Relaxed surfaces of SrRhGe3 (I4mm)

Miller indices refer to the conventional cell with roughly a = 4.5 Å, c = 10.1 Å. A slab's termination, or an adsorbate's site, needn't be the most stable one. Unless it was free, the lattice is the bulk crystal's, which may come from another functional.

A (100) slab with O added as an adsorbate (24 Ge, 1 O, 8 Rh and 8 Sr atoms), relaxed in RPBE with the first 20 atoms held:
41
Lattice="9.0664 0 0 0 10.3169 0 0 0 22.1998" pbc="T T F"
Ge 2.267 2.689 6.423
Ge 6.8 2.689 6.423
Ge 0 4.227 6.466
Ge 4.533 4.227 6.466
Ge 2.267 7.684 6.46
Ge 6.8 7.684 6.46
Sr 0 10.266 6.539
Sr 4.533 10.266 6.539
Rh 0 6.684 6.645
Rh 4.533 6.684 6.645
Rh 2.267 1.511 8.631
Rh 6.8 1.511 8.631
Ge 0 2.631 8.658
Ge 4.533 2.631 8.658
Ge 2.267 9.35 8.744
Ge 6.8 9.35 8.744
Sr 2.267 5.193 8.757
Sr 6.8 5.193 8.757
Ge 0 7.788 8.823
Ge 4.533 7.788 8.823
Ge 0 4.197 10.807
Sr 4.533 0.008 10.926
Ge 2.253 2.604 10.921
Ge 6.813 2.604 10.921
Sr 0 0.054 10.96
Ge 4.533 4.179 10.977
Rh 0 6.65 11.034
Rh 4.533 6.644 11.069
Ge 2.269 7.742 11.094
Ge 6.798 7.742 11.094
Rh 2.295 1.434 13.076
Rh 6.772 1.434 13.076
Ge 0 7.871 13.205
Ge 4.533 2.381 13.339
Ge 4.533 7.761 13.305
Ge 2.3 9.313 13.324
Ge 6.766 9.313 13.324
Sr 2.038 4.942 13.356
Sr 7.028 4.942 13.356
Ge 0 2.205 13.667
O 0 3.95 14.222

A (100) slab with O added as an adsorbate (24 Ge, 1 O, 8 Rh and 8 Sr atoms), relaxed in RPBE with the first 20 atoms held:
41
Lattice="9.0664 0 0 0 10.3169 0 0 0 22.1998" pbc="T T F"
Ge 2.267 2.689 6.423
Ge 6.8 2.689 6.423
Ge 0 4.227 6.466
Ge 4.533 4.227 6.466
Ge 2.267 7.684 6.46
Ge 6.8 7.684 6.46
Sr 0 10.266 6.539
Sr 4.533 10.266 6.539
Rh 0 6.684 6.645
Rh 4.533 6.684 6.645
Rh 2.267 1.511 8.631
Rh 6.8 1.511 8.631
Ge 0 2.631 8.658
Ge 4.533 2.631 8.658
Ge 2.267 9.35 8.744
Ge 6.8 9.35 8.744
Sr 2.267 5.193 8.757
Sr 6.8 5.193 8.757
Ge 0 7.788 8.823
Ge 4.533 7.788 8.823
Sr 0 0.006 10.926
Sr 4.533 0.028 10.914
Ge 2.26 2.616 10.888
Ge 6.806 2.616 10.888
Ge 0 4.197 10.946
Ge 4.533 4.211 11.039
Rh 0 6.669 11.009
Rh 4.533 6.672 11.086
Ge 2.265 7.769 11.084
Ge 6.802 7.769 11.084
Rh 2.272 1.502 13.068
Rh 6.795 1.502 13.068
Ge 4.533 2.495 13.212
Ge 0 2.361 13.28
Ge 4.533 7.82 13.285
Ge 0 7.861 13.304
Ge 2.362 9.382 13.275
Ge 6.704 9.382 13.275
Sr 2.039 5.173 13.379
Sr 7.027 5.173 13.379
O 0 6.271 14.23

A (100) slab (24 Ge, 8 Rh and 8 Sr atoms), relaxed in RPBE with the first 20 atoms held:
40
Lattice="9.0664 0 0 0 10.3169 0 0 0 22.1998" pbc="T T F"
Ge 2.267 2.689 6.423
Ge 6.8 2.689 6.423
Ge 0 4.227 6.466
Ge 4.533 4.227 6.466
Ge 2.267 7.684 6.46
Ge 6.8 7.684 6.46
Sr 0 10.266 6.539
Sr 4.533 10.266 6.539
Rh 0 6.684 6.645
Rh 4.533 6.684 6.645
Rh 2.267 1.511 8.631
Rh 6.8 1.511 8.631
Ge 0 2.631 8.658
Ge 4.533 2.631 8.658
Ge 2.267 9.35 8.744
Ge 6.8 9.35 8.744
Sr 2.267 5.193 8.757
Sr 6.8 5.193 8.757
Ge 0 7.788 8.823
Ge 4.533 7.788 8.823
Sr 0 0.033 10.948
Sr 4.533 0.035 10.946
Ge 2.267 2.606 10.88
Ge 6.8 2.606 10.88
Ge 0 4.205 10.949
Ge 4.533 4.204 10.949
Rh 0 6.674 11.064
Rh 4.533 6.675 11.068
Ge 2.265 7.797 11.053
Ge 6.801 7.797 11.053
Rh 2.268 1.528 13.066
Rh 6.799 1.528 13.066
Sr 2.266 5.115 13.168
Sr 6.801 5.115 13.168
Ge 2.264 9.391 13.249
Ge 6.803 9.391 13.249
Ge 0 2.518 13.27
Ge 4.533 2.524 13.266
Ge 0 7.854 13.277
Ge 4.533 7.86 13.27

A (100) slab with CO added as an adsorbate (1 C, 24 Ge, 1 O, 8 Rh and 8 Sr atoms), relaxed in RPBE with the first 20 atoms held:
42
Lattice="9.0664 0 0 0 10.3169 0 0 0 22.1998" pbc="T T F"
Ge 2.267 2.689 6.423
Ge 6.8 2.689 6.423
Ge 0 4.227 6.466
Ge 4.533 4.227 6.466
Ge 2.267 7.684 6.46
Ge 6.8 7.684 6.46
Sr 0 10.266 6.539
Sr 4.533 10.266 6.539
Rh 0 6.684 6.645
Rh 4.533 6.684 6.645
Rh 2.267 1.511 8.631
Rh 6.8 1.511 8.631
Ge 0 2.631 8.658
Ge 4.533 2.631 8.658
Ge 2.267 9.35 8.744
Ge 6.8 9.35 8.744
Sr 2.267 5.193 8.757
Sr 6.8 5.193 8.757
Ge 0 7.788 8.823
Ge 4.533 7.788 8.823
Ge 2.267 2.561 10.947
Ge 6.8 2.601 10.876
Ge 0.013 4.192 10.931
Ge 4.52 4.192 10.932
Sr 4.541 0.023 10.956
Sr 9.059 0.023 10.956
Ge 2.267 7.75 10.988
Ge 6.8 7.792 11.032
Rh 0.005 6.674 11.077
Rh 4.529 6.674 11.076
Rh 6.8 1.507 13.056
Ge 4.571 2.592 13.197
Ge 9.029 2.593 13.199
Sr 2.267 5.12 13.178
Sr 6.8 5.131 13.176
Ge 2.268 9.279 13.178
Ge 6.8 9.377 13.227
Rh 2.266 1.484 13.295
Ge 4.549 7.82 13.31
Ge 9.053 7.821 13.31
C 2.268 1.34 15.168
O 2.269 1.302 16.333
